Relaxed structures from a DFT study of interstitial F at the 1/2⟨110⟩ edge dislocation in Ir (Fm-3m)

They can include metastable forms and reference structures, such as a clean host or a free molecule. Learned potentials proposed many of the starting structures, and made any amorphous part.

The defect in the dipole's cell (FIr744), relaxed in PBEsol with the first 502 atoms held:
745
Lattice="42.242 0 0 0.0701 26.5451 2.3458 0 0 9.383" pbc="T T T"
Ir 2.668 1.22 0.73
Ir 16.853 1.278 0.72
Ir 5.489 1.352 0.706
Ir 8.315 1.439 0.677
Ir 11.181 1.449 0.669
Ir 14.026 1.4 0.69
Ir 28.224 7.383 0.734
Ir 30.926 7.353 0.733
Ir 33.63 7.372 0.733
Ir 36.332 7.435 0.734
Ir 25.526 7.457 0.736
Ir 39.026 7.532 0.736
Ir 22.84 7.565 0.741
Ir 41.702 7.654 0.747
Ir 36.507 0.834 0.788
Ir 39.303 0.955 0.769
Ir 42.103 1.085 0.75
Ir 20.177 7.7 0.76
Ir 2.107 7.796 0.775
Ir 17.555 7.863 0.803
Ir 4.707 7.96 0.83
Ir 7.276 8.044 0.896
Ir 9.841 8.022 0.949
Ir 12.414 8.031 0.931
Ir 14.977 8.009 0.867
Ir 6.8 3.602 1.431
Ir 9.733 3.622 1.377
Ir 12.665 3.618 1.392
Ir 37.836 3.08 1.538
Ir 21.181 3.238 1.515
Ir 40.616 3.198 1.523
Ir 1.162 3.329 1.503
Ir 18.383 3.382 1.49
Ir 3.962 3.468 1.474
Ir 15.565 3.534 1.456
Ir 26.924 9.634 1.507
Ir 29.598 9.582 1.502
Ir 32.273 9.576 1.502
Ir 34.949 9.616 1.505
Ir 24.257 9.728 1.515
Ir 37.622 9.698 1.511
Ir 40.283 9.813 1.522
Ir 0.686 9.95 1.541
Ir 21.604 9.854 1.529
Ir 40.096 16.521 1.542
Ir 35.063 2.984 1.55
Ir 18.97 10.005 1.554
Ir 3.313 10.1 1.57
Ir 5.931 10.223 1.606
Ir 13.737 10.248 1.623
Ir 16.351 10.158 1.589
Ir 8.541 10.271 1.633
Ir 11.137 10.272 1.638
Ir 0.492 16.664 1.564
Ir 3.149 16.787 1.577
Ir 16.514 16.827 1.579
Ir 5.818 16.881 1.584
Ir 8.494 16.936 1.588
Ir 11.169 16.945 1.59
Ir 13.844 16.908 1.586
Ir 8.284 5.759 2.011
Ir 11.192 5.761 1.983
Ir 14.15 5.728 2.069
Ir 17.116 5.632 2.23
Ir 5.264 5.703 2.182
Ir 30.916 5.138 2.314
Ir 25.435 5.249 2.306
Ir 33.652 5.159 2.313
Ir 36.393 5.227 2.308
Ir 39.138 5.327 2.3
Ir 22.684 5.359 2.296
Ir 41.892 5.447 2.288
Ir 19.923 5.49 2.277
Ir 2.424 5.579 2.26
Ir 33.597 11.81 2.27
Ir 36.253 11.873 2.282
Ir 38.904 11.98 2.296
Ir 41.544 12.115 2.315
Ir 20.355 12.164 2.323
Ir 1.937 12.261 2.339
Ir 38.68 18.671 2.3
Ir 41.312 18.822 2.337
Ir 40.864 25.39 2.347
Ir 1.424 25.523 2.329
Ir 4.221 25.648 2.309
Ir 7.017 25.749 2.291
Ir 15.44 25.696 2.301
Ir 9.823 25.798 2.282
Ir 12.638 25.779 2.285
Ir 17.726 12.317 2.352
Ir 4.569 12.395 2.368
Ir 15.094 12.433 2.383
Ir 7.204 12.476 2.398
Ir 9.835 12.503 2.415
Ir 12.462 12.49 2.409
Ir 1.739 18.95 2.353
Ir 4.428 19.056 2.357
Ir 7.128 19.131 2.358
Ir 15.235 19.091 2.356
Ir 9.832 19.166 2.358
Ir 12.534 19.152 2.358
Ir 38.052 25.254 2.368
Ir 6.901 1.404 3.036
Ir 12.611 1.437 3.022
Ir 9.741 1.451 3.015
Ir 37.904 0.892 3.124
Ir 40.702 1.019 3.105
Ir 1.263 1.153 3.086
Ir 18.266 1.205 3.077
Ir 4.078 1.289 3.065
Ir 15.44 1.345 3.052
Ir 26.874 7.415 3.08
Ir 29.575 7.362 3.079
Ir 32.278 7.357 3.079
Ir 34.981 7.399 3.079
Ir 24.181 7.507 3.083
Ir 37.68 7.48 3.08
Ir 21.505 7.63 3.094
Ir 40.367 7.59 3.086
Ir 0.788 7.722 3.104
Ir 18.86 7.777 3.123
Ir 3.413 7.877 3.145
Ir 37.529 14.145 3.074
Ir 40.161 14.284 3.102
Ir 0.554 14.429 3.126
Ir 3.196 14.561 3.144
Ir 16.465 14.604 3.149
Ir 0.226 21.094 3.146
Ir 2.979 21.211 3.135
Ir 5.723 21.307 3.128
Ir 13.938 21.339 3.125
Ir 16.682 21.254 3.132
Ir 8.463 21.368 3.123
Ir 11.2 21.38 3.123
Ir 16.264 7.949 3.179
Ir 5.994 8.019 3.209
Ir 13.695 8.034 3.247
Ir 5.849 14.661 3.157
Ir 8.505 14.715 3.168
Ir 11.159 14.723 3.171
Ir 13.813 14.687 3.163
Ir 39.701 20.963 3.17
Ir 8.557 8.041 3.273
Ir 11.129 8.018 3.297
Ir 8.262 3.624 3.741
Ir 11.193 3.619 3.722
Ir 19.783 3.308 3.849
Ir 2.56 3.398 3.836
Ir 5.374 3.54 3.803
Ir 16.979 3.456 3.82
Ir 14.134 3.597 3.773
Ir 28.261 9.602 3.85
Ir 30.936 9.573 3.847
Ir 33.611 9.59 3.849
Ir 36.449 3.028 3.89
Ir 39.225 3.137 3.877
Ir 42.009 3.262 3.859
Ir 25.59 9.676 3.856
Ir 36.286 9.652 3.853
Ir 22.928 9.787 3.867
Ir 38.954 9.752 3.861
Ir 20.285 9.927 3.886
Ir 41.608 9.879 3.876
Ir 2.001 10.024 3.9
Ir 17.659 10.085 3.916
Ir 4.623 10.17 3.934
Ir 38.783 16.446 3.872
Ir 41.413 16.594 3.9
Ir 1.818 16.728 3.917
Ir 4.482 16.838 3.927
Ir 7.156 16.914 3.933
Ir 9.832 16.946 3.935
Ir 12.507 16.933 3.934
Ir 15.18 16.873 3.929
Ir 40.962 23.214 3.93
Ir 1.507 23.342 3.911
Ir 4.286 23.459 3.897
Ir 7.058 23.548 3.886
Ir 15.374 23.501 3.892
Ir 9.83 23.593 3.882
Ir 12.601 23.575 3.884
Ir 15.043 10.213 3.953
Ir 7.238 10.257 3.968
Ir 9.84 10.274 3.984
Ir 12.435 10.265 3.979
Ir 9.744 5.763 4.33
Ir 6.777 5.737 4.43
Ir 12.648 5.752 4.35
Ir 15.676 5.691 4.517
Ir 24.061 5.301 4.647
Ir 37.765 5.274 4.65
Ir 21.305 5.423 4.634
Ir 40.514 5.385 4.641
Ir 1.031 5.513 4.623
Ir 3.833 5.646 4.58
Ir 18.526 5.561 4.604
Ir 34.925 11.836 4.621
Ir 37.58 11.921 4.634
Ir 5.619 25.703 4.646
Ir 14.04 25.745 4.637
Ir 8.418 25.781 4.63
Ir 11.232 25.798 4.628
Ir 29.547 5.148 4.66
Ir 32.284 5.142 4.66
Ir 35.022 5.188 4.657
Ir 40.225 12.045 4.651
Ir 0.62 12.187 4.672
Ir 19.04 12.241 4.683
Ir 3.253 12.332 4.699
Ir 5.886 12.443 4.729
Ir 16.41 12.382 4.713
Ir 13.778 12.468 4.744
Ir 39.99 18.75 4.668
Ir 0.401 18.888 4.692
Ir 3.081 19.006 4.701
Ir 16.582 19.046 4.701
Ir 5.777 19.098 4.703
Ir 13.885 19.127 4.703
Ir 8.48 19.154 4.704
Ir 11.183 19.165 4.704
Ir 39.46 25.323 4.703
Ir 42.266 25.457 4.684
Ir 2.823 25.587 4.665
Ir 16.84 25.638 4.656
Ir 8.52 12.495 4.755
Ir 11.148 12.501 4.761
Ir 42.103 1.085 5.442
Ir 2.668 1.22 5.422
Ir 16.853 1.279 5.411
Ir 5.489 1.353 5.398
Ir 8.315 1.439 5.369
Ir 11.181 1.449 5.36
Ir 14.027 1.4 5.381
Ir 28.224 7.383 5.425
Ir 30.926 7.353 5.424
Ir 33.63 7.372 5.425
Ir 36.332 7.435 5.425
Ir 25.526 7.457 5.427
Ir 39.026 7.532 5.428
Ir 22.84 7.565 5.433
Ir 41.702 7.653 5.439
Ir 36.212 14.091 5.404
Ir 38.845 14.211 5.434
Ir 36.507 0.834 5.479
Ir 39.303 0.955 5.46
Ir 20.177 7.7 5.451
Ir 2.107 7.796 5.467
Ir 17.555 7.863 5.494
Ir 4.706 7.96 5.521
Ir 41.478 14.357 5.46
Ir 1.874 14.498 5.481
Ir 17.789 14.546 5.487
Ir 4.521 14.617 5.497
Ir 7.177 14.694 5.509
Ir 9.832 14.725 5.517
Ir 12.485 14.711 5.514
Ir 15.139 14.652 5.502
Ir 41.089 21.03 5.501
Ir 1.604 21.155 5.486
Ir 4.352 21.263 5.477
Ir 7.094 21.343 5.471
Ir 15.309 21.3 5.474
Ir 9.832 21.38 5.468
Ir 12.568 21.366 5.469
Ir 7.276 8.044 5.588
Ir 9.841 8.022 5.641
Ir 12.414 8.031 5.622
Ir 14.977 8.009 5.559
Ir 15.564 3.534 6.148
Ir 6.8 3.602 6.122
Ir 9.733 3.622 6.068
Ir 12.665 3.618 6.084
Ir 35.063 2.984 6.241
Ir 37.836 3.08 6.229
Ir 21.181 3.238 6.207
Ir 40.616 3.198 6.214
Ir 1.162 3.329 6.194
Ir 18.384 3.381 6.181
Ir 3.962 3.468 6.166
Ir 26.924 9.634 6.198
Ir 29.598 9.582 6.194
Ir 32.273 9.576 6.193
Ir 34.949 9.616 6.197
Ir 24.257 9.728 6.206
Ir 37.622 9.698 6.203
Ir 40.283 9.813 6.213
Ir 0.686 9.95 6.232
Ir 21.604 9.854 6.221
Ir 18.97 10.005 6.245
Ir 40.096 16.521 6.234
Ir 2.897 23.403 6.249
Ir 16.763 23.449 6.244
Ir 5.673 23.508 6.236
Ir 13.988 23.544 6.232
Ir 8.444 23.577 6.229
Ir 11.215 23.592 6.228
Ir 3.313 10.1 6.262
Ir 5.931 10.223 6.298
Ir 13.737 10.248 6.314
Ir 16.351 10.158 6.28
Ir 8.541 10.271 6.324
Ir 11.137 10.272 6.33
Ir 0.492 16.664 6.256
Ir 3.149 16.787 6.269
Ir 16.514 16.827 6.271
Ir 5.818 16.881 6.276
Ir 8.494 16.936 6.28
Ir 11.169 16.945 6.281
Ir 13.844 16.908 6.277
Ir 39.565 23.145 6.288
Ir 0.115 23.28 6.266
Ir 8.284 5.759 6.702
Ir 11.192 5.761 6.675
Ir 14.15 5.728 6.76
Ir 17.116 5.632 6.922
Ir 5.264 5.703 6.873
Ir 30.916 5.138 7.006
Ir 25.435 5.249 6.998
Ir 33.652 5.159 7.005
Ir 36.393 5.227 7
Ir 39.138 5.327 6.992
Ir 22.684 5.359 6.987
Ir 41.892 5.447 6.98
Ir 19.923 5.49 6.968
Ir 2.424 5.579 6.952
Ir 33.597 11.81 6.962
Ir 36.253 11.873 6.973
Ir 38.904 11.98 6.988
Ir 41.544 12.115 7.006
Ir 20.355 12.164 7.015
Ir 1.936 12.261 7.031
Ir 17.726 12.317 7.043
Ir 38.68 18.671 6.992
Ir 41.312 18.822 7.029
Ir 1.739 18.95 7.044
Ir 4.428 19.056 7.048
Ir 7.128 19.131 7.049
Ir 15.235 19.091 7.048
Ir 9.832 19.166 7.05
Ir 12.534 19.152 7.049
Ir 40.864 25.39 7.039
Ir 1.424 25.523 7.02
Ir 4.221 25.648 7.001
Ir 7.017 25.749 6.983
Ir 15.441 25.696 6.992
Ir 9.823 25.798 6.973
Ir 12.638 25.779 6.977
Ir 4.569 12.395 7.059
Ir 15.094 12.433 7.075
Ir 7.204 12.476 7.089
Ir 9.835 12.503 7.106
Ir 12.462 12.49 7.101
Ir 38.052 25.254 7.06
Ir 15.44 1.345 7.743
Ir 6.901 1.405 7.728
Ir 12.611 1.437 7.714
Ir 9.741 1.451 7.706
Ir 37.904 0.892 7.816
Ir 40.702 1.019 7.797
Ir 1.264 1.153 7.778
Ir 18.266 1.205 7.769
Ir 4.078 1.289 7.756
Ir 26.874 7.415 7.772
Ir 29.575 7.362 7.77
Ir 32.278 7.357 7.77
Ir 34.981 7.399 7.771
Ir 24.181 7.507 7.775
Ir 37.68 7.48 7.772
Ir 21.505 7.63 7.786
Ir 40.367 7.59 7.777
Ir 0.788 7.722 7.796
Ir 18.86 7.777 7.815
Ir 3.413 7.877 7.837
Ir 37.529 14.145 7.766
Ir 40.161 14.284 7.794
Ir 0.554 14.429 7.817
Ir 3.196 14.561 7.835
Ir 16.465 14.604 7.841
Ir 5.849 14.661 7.849
Ir 0.226 21.094 7.838
Ir 2.979 21.211 7.827
Ir 5.723 21.307 7.819
Ir 13.938 21.339 7.817
Ir 16.682 21.254 7.824
Ir 8.463 21.368 7.815
Ir 11.2 21.38 7.814
Ir 16.264 7.949 7.87
Ir 5.994 8.019 7.9
Ir 13.695 8.034 7.938
Ir 8.505 14.715 7.86
Ir 11.159 14.723 7.863
Ir 13.813 14.687 7.855
Ir 39.701 20.963 7.862
Ir 8.558 8.041 7.964
Ir 11.129 8.018 7.988
Ir 8.262 3.625 8.433
Ir 11.194 3.619 8.413
Ir 19.783 3.308 8.541
Ir 2.56 3.398 8.527
Ir 5.374 3.54 8.494
Ir 16.979 3.456 8.511
Ir 14.134 3.597 8.465
Ir 28.261 9.602 8.542
Ir 30.935 9.573 8.539
Ir 33.611 9.59 8.54
Ir 25.59 9.676 8.547
Ir 36.286 9.652 8.545
Ir 36.449 3.028 8.582
Ir 39.225 3.137 8.568
Ir 42.009 3.262 8.551
Ir 22.928 9.787 8.558
Ir 38.954 9.752 8.553
Ir 20.285 9.927 8.577
Ir 41.608 9.879 8.567
Ir 2.001 10.024 8.591
Ir 17.659 10.085 8.608
Ir 4.623 10.17 8.625
Ir 15.043 10.213 8.644
Ir 38.783 16.446 8.564
Ir 41.413 16.594 8.592
Ir 1.818 16.728 8.609
Ir 4.482 16.838 8.619
Ir 7.156 16.914 8.624
Ir 9.832 16.946 8.627
Ir 12.507 16.933 8.625
Ir 15.18 16.873 8.62
Ir 40.962 23.214 8.622
Ir 1.507 23.342 8.603
Ir 4.286 23.459 8.588
Ir 7.058 23.548 8.577
Ir 15.374 23.501 8.583
Ir 9.83 23.593 8.574
Ir 12.601 23.575 8.575
Ir 7.238 10.257 8.659
Ir 9.84 10.274 8.675
Ir 12.435 10.265 8.671
Ir 9.744 5.764 9.022
Ir 12.648 5.752 9.041
Ir 6.776 5.737 9.122
Ir 15.676 5.691 9.209
Ir 35.022 5.188 9.348
Ir 24.061 5.301 9.339
Ir 37.765 5.274 9.342
Ir 21.305 5.423 9.326
Ir 40.515 5.385 9.332
Ir 1.031 5.513 9.315
Ir 3.833 5.646 9.271
Ir 18.526 5.561 9.295
Ir 34.925 11.836 9.313
Ir 37.58 11.921 9.326
Ir 40.225 12.045 9.342
Ir 16.84 25.638 9.348
Ir 5.619 25.703 9.337
Ir 14.04 25.745 9.329
Ir 8.418 25.781 9.322
Ir 11.232 25.798 9.319
Ir 29.547 5.148 9.351
Ir 32.284 5.142 9.352
Ir 0.62 12.187 9.363
Ir 19.04 12.241 9.374
Ir 3.253 12.332 9.39
Ir 5.886 12.443 9.421
Ir 16.41 12.382 9.404
Ir 8.52 12.495 9.446
Ir 13.777 12.468 9.436
Ir 39.99 18.75 9.36
Ir 0.401 18.888 9.384
Ir 3.081 19.006 9.393
Ir 16.582 19.046 9.392
Ir 5.777 19.098 9.395
Ir 13.885 19.127 9.395
Ir 8.48 19.154 9.395
Ir 11.183 19.165 9.395
Ir 39.46 25.323 9.395
Ir 42.266 25.457 9.375
Ir 2.823 25.587 9.356
Ir 11.148 12.501 9.452
Ir 36.212 14.091 10.096
Ir 38.845 14.211 10.126
Ir 41.478 14.357 10.152
Ir 1.874 14.498 10.172
Ir 17.789 14.546 10.179
Ir 4.521 14.617 10.188
Ir 7.177 14.694 10.201
Ir 9.832 14.725 10.209
Ir 12.485 14.711 10.206
Ir 15.139 14.652 10.194
Ir 41.089 21.03 10.192
Ir 1.604 21.155 10.178
Ir 4.352 21.263 10.168
Ir 7.094 21.343 10.162
Ir 15.309 21.3 10.166
Ir 9.832 21.38 10.16
Ir 12.568 21.366 10.161
Ir 2.897 23.403 10.941
Ir 16.763 23.449 10.936
Ir 5.673 23.508 10.928
Ir 13.988 23.544 10.924
Ir 8.444 23.577 10.92
Ir 11.215 23.592 10.92
Ir 39.565 23.145 10.979
Ir 0.115 23.28 10.957
Ir 22.48 0.998 0.749
Ir 19.669 1.139 0.738
Ir 28.096 0.729 0.772
Ir 30.926 0.734 0.808
Ir 25.3 0.845 0.755
Ir 33.725 0.765 0.801
Ir 29.522 2.921 1.548
Ir 26.752 2.989 1.535
Ir 23.976 3.105 1.523
Ir 29.653 16.234 1.477
Ir 32.25 16.227 1.477
Ir 27.051 16.293 1.501
Ir 34.857 16.264 1.49
Ir 24.428 16.405 1.519
Ir 37.472 16.375 1.515
Ir 21.805 16.564 1.547
Ir 32.305 2.946 1.557
Ir 19.168 16.707 1.565
Ir 33.526 18.447 2.221
Ir 30.965 18.462 2.203
Ir 28.178 5.165 2.309
Ir 28.286 11.816 2.28
Ir 30.941 11.788 2.272
Ir 25.634 11.9 2.29
Ir 22.989 12.017 2.302
Ir 28.406 18.467 2.264
Ir 36.09 18.52 2.261
Ir 25.832 18.552 2.265
Ir 23.228 18.722 2.313
Ir 20.583 18.861 2.334
Ir 17.919 18.99 2.349
Ir 26.66 25.098 2.332
Ir 23.843 25.296 2.337
Ir 21.036 25.445 2.327
Ir 18.234 25.578 2.315
Ir 29.655 25.082 2.439
Ir 32.453 25.098 2.417
Ir 35.263 25.151 2.4
Ir 29.634 14.014 3.038
Ir 32.262 14.008 3.038
Ir 29.49 0.693 3.135
Ir 26.7 0.785 3.116
Ir 35.122 0.799 3.142
Ir 23.892 0.917 3.095
Ir 21.075 1.068 3.089
Ir 34.895 14.048 3.052
Ir 27.001 14.07 3.063
Ir 24.368 14.185 3.085
Ir 21.738 14.329 3.108
Ir 19.106 14.476 3.13
Ir 24.818 20.849 3.091
Ir 22.095 21.008 3.101
Ir 19.4 21.14 3.123
Ir 32.329 0.741 3.158
Ir 36.904 20.838 3.232
Ir 34.041 20.764 3.37
Ir 31.08 20.729 3.516
Ir 28.355 16.242 3.836
Ir 30.948 16.225 3.825
Ir 33.552 16.239 3.827
Ir 36.164 16.311 3.848
Ir 28.309 20.706 3.836
Ir 30.903 2.917 3.893
Ir 25.366 3.043 3.875
Ir 28.139 2.952 3.885
Ir 33.682 2.959 3.901
Ir 22.583 3.168 3.862
Ir 25.739 16.341 3.852
Ir 23.122 16.492 3.881
Ir 20.492 16.639 3.902
Ir 17.843 16.77 3.919
Ir 26.573 22.887 3.864
Ir 23.718 23.127 3.912
Ir 20.915 23.27 3.902
Ir 18.142 23.394 3.897
Ir 32.515 22.893 4.049
Ir 35.393 22.963 4.001
Ir 38.181 23.08 3.958
Ir 29.684 22.931 4.084
Ir 29.613 11.797 4.619
Ir 32.27 11.789 4.616
Ir 26.959 11.852 4.63
Ir 24.31 11.952 4.64
Ir 32.249 18.442 4.55
Ir 27.114 18.467 4.596
Ir 29.684 18.514 4.577
Ir 34.808 18.471 4.586
Ir 37.381 18.59 4.63
Ir 24.549 18.652 4.632
Ir 26.809 5.198 4.653
Ir 21.672 12.09 4.659
Ir 21.914 18.798 4.668
Ir 19.256 18.929 4.688
Ir 28.087 25.058 4.693
Ir 25.283 25.207 4.685
Ir 36.666 25.202 4.729
Ir 22.434 25.372 4.675
Ir 19.632 25.512 4.666
Ir 31.058 25.088 4.792
Ir 33.857 25.112 4.752
Ir 25.291 0.846 5.45
Ir 22.48 0.998 5.44
Ir 19.67 1.139 5.429
Ir 28.319 14.037 5.395
Ir 30.951 13.994 5.383
Ir 33.578 14.021 5.389
Ir 25.684 14.12 5.421
Ir 23.054 14.255 5.442
Ir 26.168 20.777 5.42
Ir 23.459 20.94 5.436
Ir 28.098 0.727 5.476
Ir 30.891 0.689 5.481
Ir 33.728 0.764 5.5
Ir 20.424 14.404 5.464
Ir 38.316 20.896 5.538
Ir 20.756 21.079 5.463
Ir 18.03 21.199 5.47
Ir 35.451 20.796 5.642
Ir 32.557 20.731 5.793
Ir 29.71 20.76 5.979
Ir 29.522 2.923 6.235
Ir 32.285 2.925 6.239
Ir 26.754 2.986 6.226
Ir 23.974 3.107 6.215
Ir 29.662 16.219 6.169
Ir 32.25 16.227 6.168
Ir 27.049 16.284 6.189
Ir 34.857 16.265 6.182
Ir 24.435 16.418 6.212
Ir 37.473 16.374 6.207
Ir 21.81 16.568 6.238
Ir 22.296 23.201 6.247
Ir 19.522 23.332 6.243
Ir 19.17 16.707 6.256
Ir 27.92 22.837 6.275
Ir 36.785 23.013 6.322
Ir 25.102 23.054 6.258
Ir 33.954 22.921 6.358
Ir 31.16 22.897 6.457
Ir 28.421 18.424 6.938
Ir 33.527 18.444 6.911
Ir 30.965 18.488 6.901
Ir 28.178 5.163 7.001
Ir 28.286 11.816 6.97
Ir 30.942 11.787 6.963
Ir 25.633 11.897 6.98
Ir 22.99 12.018 6.995
Ir 36.091 18.518 6.952
Ir 25.861 18.585 6.969
Ir 23.233 18.722 6.995
Ir 20.588 18.865 7.023
Ir 17.92 18.989 7.039
Ir 26.691 25.127 7.044
Ir 23.835 25.297 7.02
Ir 21.032 25.445 7.017
Ir 18.234 25.578 7.007
Ir 29.519 25 7.051
Ir 32.46 25.092 7.123
Ir 35.258 25.149 7.086
Ir 29.635 14.006 7.734
Ir 32.262 14.007 7.73
Ir 34.895 14.048 7.743
Ir 24.794 20.867 7.748
Ir 29.502 0.704 7.827
Ir 32.3 0.713 7.83
Ir 26.698 0.773 7.8
Ir 35.128 0.803 7.837
Ir 23.886 0.923 7.792
Ir 21.074 1.069 7.781
Ir 27 14.069 7.753
Ir 24.368 14.187 7.777
Ir 21.736 14.322 7.796
Ir 19.105 14.475 7.821
Ir 27.526 20.69 7.769
Ir 22.097 21.009 7.795
Ir 19.386 21.14 7.813
Ir 36.891 20.839 7.931
Ir 34.041 20.76 8.061
Ir 31.186 20.784 8.182
Ir 28.354 16.243 8.527
Ir 30.953 16.228 8.513
Ir 33.552 16.238 8.52
Ir 25.737 16.337 8.542
Ir 36.164 16.312 8.539
Ir 28.14 2.945 8.577
Ir 30.907 2.92 8.588
Ir 33.671 2.948 8.583
Ir 25.366 3.041 8.565
Ir 22.58 3.173 8.556
Ir 23.114 16.482 8.568
Ir 20.488 16.635 8.592
Ir 17.842 16.769 8.61
Ir 29.333 22.688 8.638
Ir 23.688 23.129 8.592
Ir 38.179 23.078 8.648
Ir 20.9 23.268 8.588
Ir 18.139 23.396 8.59
Ir 26.549 22.966 8.681
Ir 35.384 22.966 8.69
Ir 32.609 22.913 8.753
Ir 29.675 18.472 9.245
Ir 32.248 18.464 9.241
Ir 26.81 5.196 9.343
Ir 29.614 11.798 9.311
Ir 32.269 11.79 9.309
Ir 26.959 11.851 9.321
Ir 24.31 11.954 9.332
Ir 27.129 18.479 9.296
Ir 34.807 18.471 9.277
Ir 24.52 18.619 9.321
Ir 37.379 18.591 9.321
Ir 21.672 12.088 9.35
Ir 21.903 18.788 9.358
Ir 19.254 18.929 9.379
Ir 30.98 25.012 9.413
Ir 28.132 25.054 9.397
Ir 25.236 25.209 9.374
Ir 36.666 25.203 9.421
Ir 22.432 25.374 9.366
Ir 19.632 25.514 9.358
Ir 33.872 25.125 9.456
Ir 25.956 20.69 10.022
Ir 28.317 14.033 10.087
Ir 30.947 14.005 10.074
Ir 33.578 14.02 10.08
Ir 25.686 14.121 10.112
Ir 23.053 14.257 10.134
Ir 23.404 20.929 10.136
Ir 20.727 21.074 10.147
Ir 20.423 14.402 10.155
Ir 38.328 20.893 10.225
Ir 18.019 21.2 10.164
Ir 35.455 20.799 10.337
Ir 29.924 20.705 10.505
Ir 32.561 20.752 10.524
Ir 25.064 23.025 10.942
Ir 22.286 23.199 10.938
Ir 19.528 23.333 10.936
F 27.656 20.991 10.991
Ir 36.792 23.013 11.011
Ir 31.089 22.927 11.082
Ir 33.969 22.928 11.076
Ir 28.317 23.045 11.098
